Relaxed structures from a DFT study of Te in place of Hf at the 180° domain wall on (010) in polar orthorhombic (Pca21) Hf0.5Zr0.5O2

They can include metastable forms and reference structures, such as a clean host or a free molecule. Learned potentials proposed many of the starting structures, and made any amorphous part.

The defect with the wall at one place (Hf27O112TeZr28), relaxed in r2SCAN+rVV10:
168
Lattice="5.0629 5.2509 0 -5.0629 5.2509 0 0.001 0.0001 35.2089" pbc="T T T"
O -1.263 1.378 0.241
O -3.81 6.507 0.242
O 1.253 6.508 0.242
O -1.263 6.629 0.24
Hf 0.031 2.807 1.164
Zr -2.502 5.077 1.168
Zr 2.561 5.077 1.169
Hf 0.03 8.058 1.164
O -3.153 3.271 2.118
O 1.91 3.271 2.118
O -0.612 4.561 2.146
O -0.613 9.811 2.146
O -0.599 1.936 2.895
O -3.144 5.897 2.92
O 1.919 5.897 2.919
O -0.599 7.186 2.895
Hf 0.048 0.174 3.864
Hf 0.048 5.425 3.864
Zr -2.484 7.703 3.856
Zr 2.579 7.703 3.856
O -1.214 3.863 4.821
O -3.76 4.008 4.818
O 1.302 4.008 4.818
O -1.214 9.114 4.821
O 1.306 1.383 5.244
O -1.21 6.487 5.241
O 3.853 6.487 5.241
O 1.306 6.634 5.244
Hf 0.045 2.796 6.186
Zr -2.486 5.077 6.192
Zr 2.577 5.077 6.192
Hf 0.045 8.047 6.186
O -3.149 3.272 7.142
O 1.913 3.271 7.142
O -0.606 4.555 7.167
O -0.606 9.806 7.167
O -0.615 1.933 7.915
O -3.156 5.89 7.944
O 1.907 5.89 7.944
O -0.614 7.184 7.915
Hf 0.025 0.176 8.886
Hf 0.025 5.427 8.886
Zr -2.508 7.695 8.879
Zr 2.555 7.695 8.879
O 1.247 3.876 9.818
O -1.269 3.994 9.821
O 3.794 3.993 9.822
O 1.247 9.127 9.819
O 1.276 1.37 10.269
O -1.24 6.499 10.27
O 3.823 6.499 10.27
O 1.276 6.621 10.269
Hf -0.02 2.799 11.191
Zr -2.55 5.069 11.196
Zr 2.513 5.068 11.195
Hf -0.02 8.049 11.191
O -1.9 3.264 12.148
O -1.9 8.515 12.148
O 0.622 4.551 12.176
O 0.623 9.801 12.177
O 0.604 1.926 12.921
O -1.915 5.891 12.946
O 3.149 5.892 12.944
O 0.604 7.176 12.921
Hf -0.05 0.165 13.889
Hf -0.05 5.414 13.892
Zr -2.581 7.697 13.883
Zr 2.481 7.696 13.882
O 1.209 3.849 14.854
O -1.308 4.004 14.855
O 3.757 4.007 14.851
O 1.209 9.101 14.857
O -1.311 1.383 15.267
O -3.857 6.471 15.266
O 1.206 6.472 15.265
O -1.311 6.632 15.268
Hf -0.049 2.783 16.218
Zr -2.583 5.069 16.223
Zr 2.485 5.075 16.225
Hf -0.05 8.038 16.215
O -1.89 3.28 17.201
O 0.63 4.527 17.218
O -1.898 8.527 17.186
O 0.628 9.777 17.231
O 0.619 1.9 17.926
O 0.62 7.155 17.921
O -1.899 5.902 17.951
O 3.166 5.9 17.955
Hf -0.053 0.155 18.931
Hf -0.056 5.41 18.904
Zr -2.592 7.692 18.9
Zr 2.468 7.697 18.915
O 1.196 3.846 19.875
O -1.314 4.012 19.889
O 3.735 3.995 19.868
O 1.2 9.084 19.901
O -1.325 1.38 20.3
O -3.864 6.486 20.296
O 1.193 6.455 20.278
O -1.321 6.63 20.289
Hf -0.079 2.813 21.237
Zr 2.462 5.035 21.227
Zr -2.569 5.093 21.267
Hf -0.071 8.005 21.263
O 0.535 9.843 22.147
O -1.911 3.302 22.243
O 3.161 3.291 22.24
O 0.628 4.543 22.237
O 0.583 1.948 22.985
O -1.915 5.921 22.994
O 3.22 5.91 22.976
O 0.661 7.186 22.962
Te -0.114 0.233 23.823
Hf -0.018 5.416 23.989
Zr -2.54 7.71 24.045
Zr 2.492 7.756 24.029
O 1.221 3.896 24.913
O -1.274 4.039 24.948
O 3.746 3.961 24.965
O 1.315 8.991 25.102
O 1.255 6.444 25.326
O -1.228 6.625 25.335
O -1.285 1.432 25.354
O 1.346 1.399 25.516
Hf 0.006 2.821 26.344
Zr -2.569 5.096 26.341
Zr 2.526 5.088 26.342
Hf -0.017 8.03 26.355
O -1.826 3.317 27.338
O 0.694 4.555 27.331
O -1.853 8.55 27.321
O 0.646 9.815 27.342
O 0.687 7.164 28.035
O 0.634 1.95 28.089
O -1.847 5.933 28.058
O 3.21 5.928 28.058
Hf -0.018 0.182 29.042
Hf -0.016 5.425 29.037
Zr -2.556 7.717 29.033
Zr 2.529 7.721 29.028
O 1.239 3.869 30.006
O -1.273 4.03 30.009
O 3.784 4.027 30.002
O 1.242 9.113 30
O -1.284 1.397 30.419
O -3.824 6.491 30.425
O 1.233 6.489 30.409
O -1.279 6.648 30.407
Hf -0.021 2.804 31.369
Zr -2.554 5.086 31.374
Zr 2.507 5.088 31.373
Hf -0.022 8.055 31.363
O -1.89 3.278 32.326
O -1.891 8.529 32.322
O 0.629 9.812 32.349
O 0.63 4.561 32.352
O 0.635 1.939 33.096
O -1.885 5.901 33.121
O 3.177 5.899 33.123
O 0.637 7.189 33.091
Hf -0.009 0.182 34.066
Hf -0.008 5.435 34.067
Zr -2.538 7.705 34.058
Zr 2.525 7.704 34.059
O -1.233 3.885 34.999
O -3.78 4 35.003
O 1.283 4.001 35.003
O -1.233 9.136 34.999

The defect with the wall at one place (Hf27O112TeZr28), relaxed in r2SCAN+rVV10:
168
Lattice="5.0629 5.2509 0 -5.0629 5.2509 0 0.001 0.0001 35.2089" pbc="T T T"
O -1.215 1.369 0.218
O -3.762 6.498 0.22
O 1.301 6.498 0.22
O -1.214 6.62 0.218
Hf 0.081 2.798 1.141
Zr -2.451 5.067 1.145
Zr 2.611 5.068 1.145
Hf 0.082 8.049 1.141
O -3.101 3.264 2.098
O 1.961 3.264 2.098
O -0.561 4.55 2.126
O -0.562 9.8 2.127
O -0.542 1.925 2.87
O -3.087 5.891 2.894
O 1.976 5.89 2.895
O -0.542 7.175 2.871
Hf 0.112 0.164 3.838
Hf 0.112 5.413 3.841
Zr -2.419 7.695 3.831
Zr 2.643 7.696 3.833
O -1.147 3.848 4.804
O -3.695 4.006 4.801
O 1.37 4.003 4.804
O -1.147 9.1 4.807
O -1.143 1.219 5.216
O -1.144 6.471 5.215
O -3.69 6.633 5.217
O 1.373 6.631 5.217
Hf 0.111 2.781 6.167
Zr -2.423 5.073 6.174
Zr 2.645 5.068 6.172
Hf 0.112 8.036 6.165
O -3.102 3.275 7.135
O 1.952 3.279 7.151
O -0.567 4.526 7.168
O -0.566 9.776 7.181
O -0.556 1.9 7.876
O -3.103 5.9 7.904
O 1.962 5.901 7.9
O -0.558 7.154 7.871
Zr 2.655 7.691 8.849
Hf 0.116 0.153 8.881
Hf 0.119 5.409 8.853
Zr -2.405 7.696 8.864
O -1.133 3.845 9.824
O -3.672 3.994 9.817
O 1.377 4.01 9.838
O -1.137 9.083 9.852
O -1.136 1.233 10.245
O -1.13 6.454 10.228
O -3.675 6.63 10.25
O 1.384 6.629 10.238
Hf 0.142 2.812 11.186
Zr -2.4 5.034 11.176
Zr 2.632 5.091 11.217
Hf 0.134 8.003 11.212
O -0.472 9.842 12.097
O -3.098 3.29 12.189
O 1.974 3.301 12.193
O -0.565 4.542 12.186
O -0.519 1.947 12.935
O -3.155 5.909 12.927
O 1.977 5.921 12.943
O -0.597 7.186 12.912
Te 0.178 0.232 13.773
Hf 0.081 5.415 13.938
Zr 2.603 7.71 13.994
Zr -2.429 7.755 13.979
O -1.158 3.895 14.862
O -3.683 3.96 14.914
O 1.337 4.038 14.898
O -1.252 8.99 15.052
O 1.35 1.432 15.306
O -1.19 6.443 15.275
O 1.291 6.624 15.284
O -1.282 1.398 15.465
Hf 0.056 2.82 16.293
Zr -2.463 5.088 16.291
Zr 2.632 5.094 16.291
Hf 0.08 8.029 16.304
O -3.147 3.298 17.27
O 1.889 3.317 17.288
O -0.631 4.554 17.281
O -0.583 9.814 17.291
O -0.572 1.949 18.038
O -3.147 5.926 18.008
O 1.909 5.932 18.008
O -0.625 7.163 17.984
Hf 0.081 0.182 18.991
Hf 0.078 5.425 18.986
Zr -2.467 7.72 18.977
Zr 2.619 7.716 18.982
O -1.179 9.112 19.949
O -1.177 3.869 19.956
O -3.721 4.025 19.951
O 1.335 4.029 19.959
O -1.176 1.239 20.374
O 1.346 1.396 20.368
O -1.17 6.488 20.358
O 1.342 6.647 20.357
Hf 0.084 2.804 21.318
Zr -2.445 5.087 21.322
Zr 2.616 5.085 21.323
Hf 0.084 8.054 21.312
O -3.11 3.277 22.272
O 1.952 3.277 22.275
O -0.568 4.56 22.301
O -0.567 9.811 22.298
O -0.573 1.938 23.046
O -0.575 7.188 23.04
O -3.115 5.898 23.073
O 1.947 5.9 23.071
Hf 0.071 0.182 24.015
Hf 0.07 5.434 24.016
Zr -2.462 7.703 24.009
Zr 2.601 7.704 24.008
O 1.295 3.884 24.949
O 1.295 9.135 24.949
O -1.22 4 24.953
O 3.843 4 24.952
O -1.192 1.256 25.401
O 1.324 1.377 25.399
O -1.191 6.507 25.401
O 1.325 6.628 25.398
Hf 0.031 2.806 26.322
Zr -2.499 5.077 26.327
Zr 2.564 5.076 26.326
Hf 0.031 8.057 26.322
O -1.849 3.271 27.277
O -4.389 4.56 27.305
O 0.674 4.56 27.305
O -1.848 8.522 27.277
O 0.66 1.935 28.053
O -1.858 5.897 28.078
O 3.205 5.896 28.078
O 0.66 7.186 28.053
Hf 0.013 0.173 29.022
Hf 0.013 5.424 29.022
Zr -2.518 7.703 29.014
Zr 2.545 7.703 29.014
O 1.276 3.862 29.979
O -1.24 4.007 29.977
O 3.822 4.007 29.977
O 1.276 9.113 29.979
O -1.245 1.383 30.402
O -3.791 6.486 30.399
O 1.272 6.486 30.399
O -1.245 6.634 30.402
Hf 0.017 2.796 31.344
Hf 0.016 8.047 31.344
Zr -2.515 5.077 31.35
Zr 2.548 5.077 31.35
O -1.852 3.271 32.301
O 0.668 4.554 32.326
O -1.852 8.522 32.301
O 0.668 9.805 32.326
O 0.676 1.932 33.074
O -1.845 5.889 33.102
O 3.218 5.889 33.102
O 0.676 7.183 33.074
Hf 0.037 0.175 34.044
Hf 0.037 5.426 34.044
Zr -2.493 7.694 34.038
Zr 2.57 7.694 34.037
O -1.185 3.875 34.977
O -3.732 3.993 34.98
O 1.331 3.993 34.98
O -1.184 9.126 34.977

The defect with the wall at one place (Hf27O112TeZr28), relaxed in r2SCAN+rVV10:
168
Lattice="5.0629 5.2509 0 -5.0629 5.2509 0 0.001 0.0001 35.2089" pbc="T T T"
O -1.272 1.372 0.231
O -3.82 6.502 0.233
O 1.243 6.502 0.233
O -1.273 6.623 0.231
Hf 0.021 2.801 1.155
Zr -2.512 5.072 1.159
Zr 2.551 5.072 1.159
Hf 0.021 8.052 1.155
O 1.901 3.266 2.109
O -0.622 4.555 2.137
O 1.901 8.517 2.109
O -0.622 9.806 2.137
O -0.608 1.93 2.886
O -3.153 5.891 2.91
O 1.91 5.891 2.91
O -0.609 7.181 2.886
Zr -2.493 7.698 3.846
Zr 2.57 7.698 3.846
Hf 0.039 0.168 3.854
Hf 0.039 5.419 3.854
O -1.223 3.857 4.812
O -3.77 4.002 4.809
O 1.293 4.002 4.809
O -1.223 9.108 4.811
O 1.297 1.378 5.234
O -1.22 6.481 5.232
O 3.843 6.481 5.232
O 1.297 6.629 5.235
Hf 0.036 2.791 6.176
Zr -2.495 5.072 6.182
Zr 2.567 5.071 6.182
Hf 0.035 8.041 6.177
O 1.904 3.265 7.133
O 1.903 8.517 7.134
O -0.616 4.549 7.159
O -0.615 9.801 7.157
O -0.625 1.927 7.906
O -3.165 5.884 7.934
O 1.898 5.884 7.934
O -0.623 7.178 7.907
Hf 0.015 0.171 8.875
Hf 0.016 5.42 8.878
Zr -2.518 7.689 8.871
Zr 2.544 7.689 8.869
O 1.237 3.869 9.808
O -1.279 3.986 9.813
O 3.786 3.989 9.809
O 1.237 9.122 9.81
O 1.266 1.362 10.26
O -1.25 6.491 10.262
O 3.813 6.494 10.261
O 1.266 6.616 10.259
Hf -0.03 2.79 11.182
Zr -2.562 5.059 11.185
Zr 2.506 5.064 11.188
Hf -0.031 8.047 11.179
O -1.909 3.259 12.143
O -1.916 8.504 12.127
O 0.613 4.545 12.162
O 0.612 9.795 12.174
O 0.593 1.917 12.913
O -1.925 5.884 12.937
O 3.141 5.883 12.94
O 0.593 7.172 12.908
Hf -0.052 0.157 13.897
Hf -0.056 5.413 13.869
Zr -2.591 7.686 13.865
Zr 2.468 7.691 13.879
O 1.199 3.851 14.832
O -1.31 4.002 14.846
O 3.739 3.986 14.825
O 1.204 9.09 14.858
O 1.198 6.458 15.246
O -1.32 1.373 15.268
O -3.859 6.49 15.264
O -1.317 6.623 15.257
Hf -0.075 2.812 16.197
Zr 2.467 5.032 16.186
Zr -2.566 5.089 16.228
Hf -0.066 8.004 16.223
O 0.535 9.844 17.105
O -1.91 3.3 17.203
O 3.162 3.289 17.2
O 0.628 4.542 17.196
O 0.581 1.949 17.949
O 3.218 5.907 17.939
O 0.658 7.188 17.926
O -1.916 5.918 17.957
Te -0.114 0.234 18.783
Hf -0.017 5.415 18.95
Zr -2.538 7.709 19.006
Zr 2.493 7.755 18.99
O 1.222 3.894 19.874
O -1.272 4.038 19.91
O 3.747 3.959 19.928
O 1.317 8.989 20.064
O -1.284 1.431 20.315
O 1.256 6.442 20.287
O -1.226 6.624 20.296
O 1.346 1.397 20.475
Hf 0.008 2.819 21.305
Zr -2.567 5.095 21.302
Zr 2.527 5.087 21.303
Hf -0.016 8.029 21.316
O -1.821 3.317 22.301
O 0.699 4.552 22.294
O -1.848 8.55 22.285
O 0.651 9.811 22.306
O 0.637 1.947 23.048
O -1.844 5.933 23.018
O 3.213 5.928 23.017
O 0.69 7.16 22.994
Hf -0.019 0.18 24.002
Hf -0.017 5.423 23.998
Zr -2.557 7.716 23.993
Zr 2.528 7.721 23.988
O 1.238 3.863 24.974
O -1.274 4.033 24.977
O 3.783 4.031 24.97
O 1.241 9.106 24.967
O -1.284 1.403 25.375
O -3.825 6.482 25.383
O 1.232 6.481 25.366
O -1.28 6.654 25.364
Hf -0.018 2.799 26.334
Zr -2.551 5.088 26.339
Zr 2.509 5.091 26.337
Hf -0.019 8.049 26.328
O -1.86 3.293 27.312
O 0.661 4.54 27.339
O -1.861 8.544 27.308
O 0.66 9.791 27.336
O 0.654 1.917 28.04
O 0.657 7.167 28.034
O -1.863 5.919 28.062
O 3.199 5.917 28.065
Hf -0.025 0.17 29.03
Hf -0.025 5.423 29.03
Zr -2.557 7.712 29.021
Zr 2.506 7.71 29.022
O 1.231 3.857 29.997
O -1.285 4.019 29.993
O 3.777 4.019 29.993
O 1.231 9.108 29.996
O -1.29 1.391 30.408
O -3.837 6.484 30.405
O 1.226 6.485 30.405
O -1.291 6.643 30.406
Hf -0.032 2.798 31.357
Zr -2.563 5.081 31.363
Zr 2.5 5.081 31.363
Hf -0.032 8.049 31.358
O -1.9 3.274 32.315
O 0.62 4.557 32.34
O -1.899 8.525 32.315
O 0.62 9.808 32.34
O 0.627 1.933 33.085
O -1.895 5.895 33.112
O 3.168 5.894 33.113
O 0.627 7.184 33.085
Zr -2.548 7.699 34.05
Zr 2.515 7.699 34.05
Hf -0.018 0.177 34.057
Hf -0.018 5.428 34.057
O -1.242 3.879 34.99
O -3.79 3.995 34.993
O 1.273 3.995 34.994
O -1.242 9.13 34.99

The defect with the wall at one place (Hf27O112TeZr28), relaxed in r2SCAN+rVV10:
168
Lattice="5.0629 5.2509 0 -5.0629 5.2509 0 0.001 0.0001 35.2089" pbc="T T T"
O -1.274 1.372 0.231
O -3.821 6.502 0.233
O 1.242 6.502 0.233
O -1.274 6.623 0.231
Hf 0.02 2.801 1.155
Zr -2.513 5.072 1.16
Zr 2.55 5.072 1.16
Hf 0.02 8.052 1.155
O 1.897 3.267 2.111
O -0.626 4.553 2.139
O 1.897 8.518 2.111
O -0.626 9.804 2.139
O -0.611 1.929 2.884
O -3.156 5.893 2.909
O 1.907 5.893 2.909
O -0.611 7.18 2.884
Zr -2.493 7.699 3.846
Zr 2.57 7.699 3.846
Hf 0.039 0.167 3.854
Hf 0.039 5.418 3.854
O -1.223 3.853 4.818
O -3.77 4.008 4.816
O 1.293 4.007 4.816
O -1.223 9.104 4.818
O 1.297 1.385 5.231
O -1.22 6.475 5.228
O 3.843 6.475 5.228
O 1.297 6.636 5.231
Hf 0.032 2.787 6.181
Zr -2.499 5.076 6.186
Zr 2.564 5.075 6.186
Hf 0.032 8.038 6.181
O 1.875 3.282 7.157
O -0.646 4.531 7.184
O 1.874 8.533 7.157
O -0.646 9.782 7.183
O -0.644 1.908 7.889
O -3.187 5.904 7.915
O 1.876 5.904 7.915
O -0.644 7.159 7.889
Hf 0.03 0.161 8.878
Hf 0.03 5.411 8.88
Zr -2.502 7.698 8.872
Zr 2.561 7.698 8.871
O -1.23 3.846 9.844
O -3.776 4.006 9.84
O 1.286 4.005 9.841
O -1.229 9.099 9.844
O 1.291 1.378 10.258
O -1.225 6.473 10.254
O 3.838 6.474 10.254
O 1.291 6.631 10.255
Hf 0.028 2.783 11.208
Zr -2.502 5.068 11.211
Zr 2.564 5.07 11.21
Hf 0.032 8.041 11.205
O 1.894 3.263 12.159
O -0.626 4.542 12.185
O 1.896 8.513 12.163
O -0.62 9.799 12.192
O -0.629 1.922 12.941
O -0.64 7.172 12.927
O -3.173 5.876 12.968
O 1.883 5.886 12.955
Hf 0.013 0.162 13.92
Hf 0.005 5.425 13.894
Zr -2.532 7.684 13.89
Zr 2.533 7.685 13.903
O 1.227 3.877 14.823
O -1.284 3.991 14.844
O 3.767 3.974 14.825
O 1.233 9.109 14.845
O 1.257 1.387 15.294
O -1.258 6.495 15.287
O 3.801 6.488 15.298
O 1.255 6.602 15.281
Hf -0.055 2.826 16.196
Zr 2.491 5.026 16.187
Zr -2.552 5.081 16.235
Hf -0.047 8.014 16.223
O 0.522 9.874 17.073
O -1.926 3.283 17.186
O 3.15 3.275 17.186
O 0.618 4.561 17.182
O 0.551 1.967 17.974
O -1.94 5.905 17.98
O 3.194 5.894 17.964
O 0.63 7.212 17.953
Te -0.12 0.244 18.784
Hf -0.016 5.419 18.954
Zr -2.536 7.706 19.011
Zr 2.492 7.755 18.993
O 1.226 3.897 19.872
O -1.268 4.032 19.907
O 3.749 3.951 19.931
O 1.322 8.99 20.07
O -1.276 1.424 20.314
O 1.261 6.443 20.292
O -1.224 6.618 20.305
O -3.716 6.646 20.474
Hf 0.012 2.819 21.306
Zr -2.564 5.092 21.303
Zr 2.531 5.083 21.304
Hf -0.012 8.028 21.317
O -1.819 3.314 22.299
O 0.699 4.551 22.294
O -1.847 8.548 22.288
O 0.652 9.811 22.308
O 0.639 1.945 23.048
O -1.845 5.928 23.021
O 3.214 5.926 23.018
O 0.69 7.16 22.997
Hf -0.018 0.179 24.003
Hf -0.016 5.421 23.999
Zr -2.556 7.714 23.995
Zr 2.529 7.719 23.989
O 1.239 3.862 24.974
O -1.273 4.031 24.977
O 3.784 4.029 24.971
O 1.242 9.105 24.968
O -1.284 1.402 25.376
O -3.824 6.481 25.384
O 1.234 6.479 25.368
O -1.278 6.652 25.367
Hf -0.018 2.797 26.334
Zr -2.55 5.086 26.34
Zr 2.51 5.089 26.338
Hf -0.018 8.048 26.329
O -1.86 3.292 27.312
O 0.661 4.54 27.339
O -1.861 8.542 27.308
O 0.661 9.79 27.337
O 0.654 1.916 28.041
O 0.657 7.166 28.035
O -1.863 5.918 28.063
O 3.199 5.916 28.065
Hf -0.025 0.17 29.03
Hf -0.025 5.422 29.031
Zr -2.557 7.711 29.022
Zr 2.506 7.709 29.023
O 1.231 3.857 29.997
O -1.285 4.018 29.994
O 3.777 4.018 29.994
O 1.231 9.107 29.996
O -1.29 1.39 30.408
O -3.837 6.484 30.406
O 1.226 6.484 30.405
O -1.29 6.642 30.407
Hf -0.032 2.797 31.358
Zr -2.563 5.08 31.363
Zr 2.499 5.08 31.364
Hf -0.032 8.049 31.358
O -1.9 3.273 32.315
O 0.619 4.557 32.34
O -1.9 8.525 32.315
O 0.619 9.808 32.34
O 0.626 1.933 33.085
O -1.896 5.894 33.113
O 3.167 5.894 33.113
O 0.626 7.184 33.085
Hf -0.019 0.177 34.057
Hf -0.019 5.428 34.057
Zr -2.549 7.698 34.05
Zr 2.514 7.699 34.05
O -1.243 3.879 34.991
O -3.791 3.995 34.994
O 1.272 3.995 34.994
O -1.243 9.13 34.991

The defect with the wall at one place (Hf27O112TeZr28), relaxed in r2SCAN+rVV10:
168
Lattice="5.0629 5.2509 0 -5.0629 5.2509 0 0.001 0.0001 35.2089" pbc="T T T"
O -1.223 1.373 0.228
O -3.77 6.502 0.23
O 1.292 6.502 0.23
O -1.223 6.623 0.228
Hf 0.073 2.801 1.149
Hf 0.072 8.053 1.149
Zr -2.46 5.072 1.154
Zr 2.603 5.072 1.154
O -3.111 3.268 2.107
O 1.952 3.268 2.107
O -0.571 4.554 2.135
O -0.571 9.805 2.135
O -0.552 1.929 2.88
O -3.097 5.894 2.904
O 1.966 5.894 2.904
O -0.552 7.18 2.88
Hf 0.101 0.168 3.848
Hf 0.101 5.419 3.848
Zr -2.431 7.701 3.84
Zr 2.632 7.701 3.84
O -1.159 3.854 4.813
O -3.706 4.01 4.812
O 1.357 4.01 4.811
O -1.159 9.105 4.814
O -1.155 1.225 5.223
O -1.155 6.476 5.223
O -3.702 6.638 5.226
O 1.361 6.638 5.226
Hf 0.098 2.789 6.174
Zr -2.432 5.077 6.18
Zr 2.63 5.078 6.18
Hf 0.099 8.04 6.175
O -3.122 3.285 7.155
O 1.94 3.285 7.154
O -0.579 4.533 7.18
O -0.581 9.782 7.181
O -0.573 1.909 7.881
O -3.115 5.909 7.907
O 1.948 5.908 7.908
O -0.572 7.16 7.883
Hf 0.107 0.163 8.87
Hf 0.108 5.412 8.874
Zr -2.423 7.702 8.864
Zr 2.639 7.703 8.865
O -1.149 3.844 9.844
O -3.697 4.016 9.84
O 1.368 4.013 9.844
O -1.149 9.097 9.846
O -1.144 1.218 10.246
O -1.145 6.47 10.245
O -3.691 6.641 10.246
O 1.372 6.639 10.248
Hf 0.11 2.784 11.203
Zr -2.425 5.078 11.209
Zr 2.644 5.074 11.21
Hf 0.111 8.04 11.2
O -3.108 3.28 12.174
O 1.95 3.283 12.186
O -0.571 4.53 12.202
O -0.57 9.78 12.217
O -0.565 1.903 12.91
O -3.109 5.904 12.938
O 1.953 5.907 12.936
O -0.566 7.159 12.905
Hf 0.109 0.158 13.916
Hf 0.109 5.417 13.886
Zr -2.411 7.699 13.898
Zr 2.646 7.697 13.886
O -1.14 3.852 14.854
O -3.682 3.998 14.858
O 1.366 4.011 14.861
O -1.146 9.092 14.885
O -1.145 1.242 15.281
O -1.136 6.464 15.269
O -3.683 6.63 15.281
O 1.374 6.634 15.276
Hf 0.14 2.819 16.21
Zr -2.401 5.04 16.217
Zr 2.617 5.092 16.244
Hf 0.126 8.013 16.248
O -0.5 9.861 17.133
O -3.105 3.295 17.228
O 1.981 3.294 17.201
O -0.556 4.539 17.214
O -0.517 1.939 17.973
O -3.12 5.923 17.962
O 1.966 5.908 17.983
O -0.575 7.197 17.961
Te 0.157 0.245 18.794
Hf 0.058 5.423 18.979
Zr 2.577 7.679 19.027
Zr -2.438 7.767 19.008
O 1.266 3.907 19.884
O -1.229 4.012 19.893
O 3.78 3.92 19.981
O 1.353 9.025 20.004
O -1.204 6.496 20.332
O 1.28 6.567 20.337
O -1.266 1.351 20.429
O 1.362 1.434 20.367
Hf 0.023 2.816 21.3
Zr -2.515 5.073 21.308
Zr 2.57 5.082 21.308
Hf 0.014 8.042 21.308
O -1.819 3.314 22.29
O -4.395 4.567 22.278
O 0.691 4.562 22.281
O -1.833 8.541 22.301
O 0.663 1.933 23.023
O -1.842 5.916 23.038
O 0.683 7.18 23.021
O 3.205 5.907 23.059
Hf 0.002 0.174 23.998
Hf 0.009 5.425 23.996
Zr -2.528 7.709 24.002
Zr 2.545 7.711 23.996
O 1.265 3.862 24.967
O -1.248 4.025 24.972
O 3.814 4.023 24.976
O 1.266 9.111 24.963
O -1.253 1.399 25.38
O -3.803 6.48 25.376
O 1.262 6.483 25.376
O -1.252 6.647 25.375
Hf 0.01 2.798 26.332
Zr -2.522 5.086 26.336
Zr 2.541 5.088 26.337
Hf 0.011 8.048 26.329
O -1.832 3.292 27.308
O -4.372 4.539 27.334
O 0.69 4.54 27.336
O -1.832 8.541 27.308
O 0.686 1.917 28.038
O 0.686 7.168 28.038
O -1.833 5.914 28.064
O 3.23 5.914 28.065
Hf 0.011 0.17 29.028
Hf 0.011 5.421 29.028
Zr -2.521 7.708 29.02
Zr 2.542 7.708 29.021
O 1.269 3.857 29.994
O -1.247 4.016 29.991
O 3.816 4.016 29.991
O 1.269 9.107 29.994
O -1.252 1.389 30.406
O -3.799 6.483 30.404
O 1.264 6.483 30.404
O -1.252 6.64 30.406
Hf 0.008 2.796 31.355
Zr -2.523 5.08 31.36
Zr 2.54 5.08 31.36
Hf 0.008 8.047 31.355
O -1.857 3.274 32.313
O 0.662 4.555 32.338
O -1.857 8.525 32.313
O 0.662 9.806 32.338
O 0.672 1.933 33.082
O -1.85 5.893 33.111
O 3.212 5.893 33.111
O 0.672 7.184 33.083
Zr -2.501 7.698 34.047
Zr 2.562 7.698 34.047
Hf 0.029 0.177 34.053
Hf 0.029 5.428 34.053
O -1.193 3.879 34.987
O -3.741 3.996 34.99
O 1.322 3.996 34.99
O -1.193 9.13 34.987
